Relaxed structures: Fm-3m ScS(100) on Fm-3m KF(100)

1 cell of ScS(100) on 1 of KF(100), with [01-1] along [011]; the film is strained by +1.4% and +1.4% in the plane and −0.2% along its normal. The learned potential PET-MAD placed the film on the substrate, for up to three pairs of terminations. DFT then relaxed up to 6 Å on each side of the interface, with the rest of the substrate held and the rest of the film rigid, and the same atoms of each slab alone.

The interface (7 F, 7 K, 5 S and 5 Sc atoms), relaxed in r2SCAN+rVV10:
24
Lattice="3.7311 0 0 0 3.7311 0 0 0 43.2" pbc="T T F"
K 0 0 7
F 1.865 1.864 7.023
F 0.004 0.005 9.634
K 1.875 1.873 9.647
K 0 0 12.29
F 1.866 1.866 12.29
F 0 0 14.928
K 1.866 1.866 14.928
K 0 0 17.567
F 1.866 1.866 17.567
F 3.728 0.006 20.196
K 1.862 1.871 20.255
K 3.719 0.014 22.836
F 1.853 1.88 23.166
S 3.714 0.019 25.673
Sc 1.849 1.884 25.742
Sc 3.712 0.021 28.256
S 1.847 1.886 28.264
S 3.71 0.023 30.837
Sc 1.845 1.888 30.837
Sc 3.713 0.021 33.446
S 1.845 1.885 33.373
Sc 1.846 1.884 35.83
S 3.712 0.019 36.119

The strained slab of Fm-3m ScS(100) alone (5 S and 5 Sc atoms), relaxed in r2SCAN+rVV10:
10
Lattice="3.7311 0 0 0 3.7311 0 0 0 24" pbc="T T F"
S 3.712 0.017 6.698
Sc 1.846 1.882 7.026
Sc 3.712 0.018 9.371
S 1.846 1.884 9.464
S 3.711 0.022 12.003
Sc 1.846 1.887 12.003
S 1.846 1.884 14.539
Sc 3.714 0.02 14.612
Sc 1.847 1.883 16.996
S 3.713 0.018 17.285
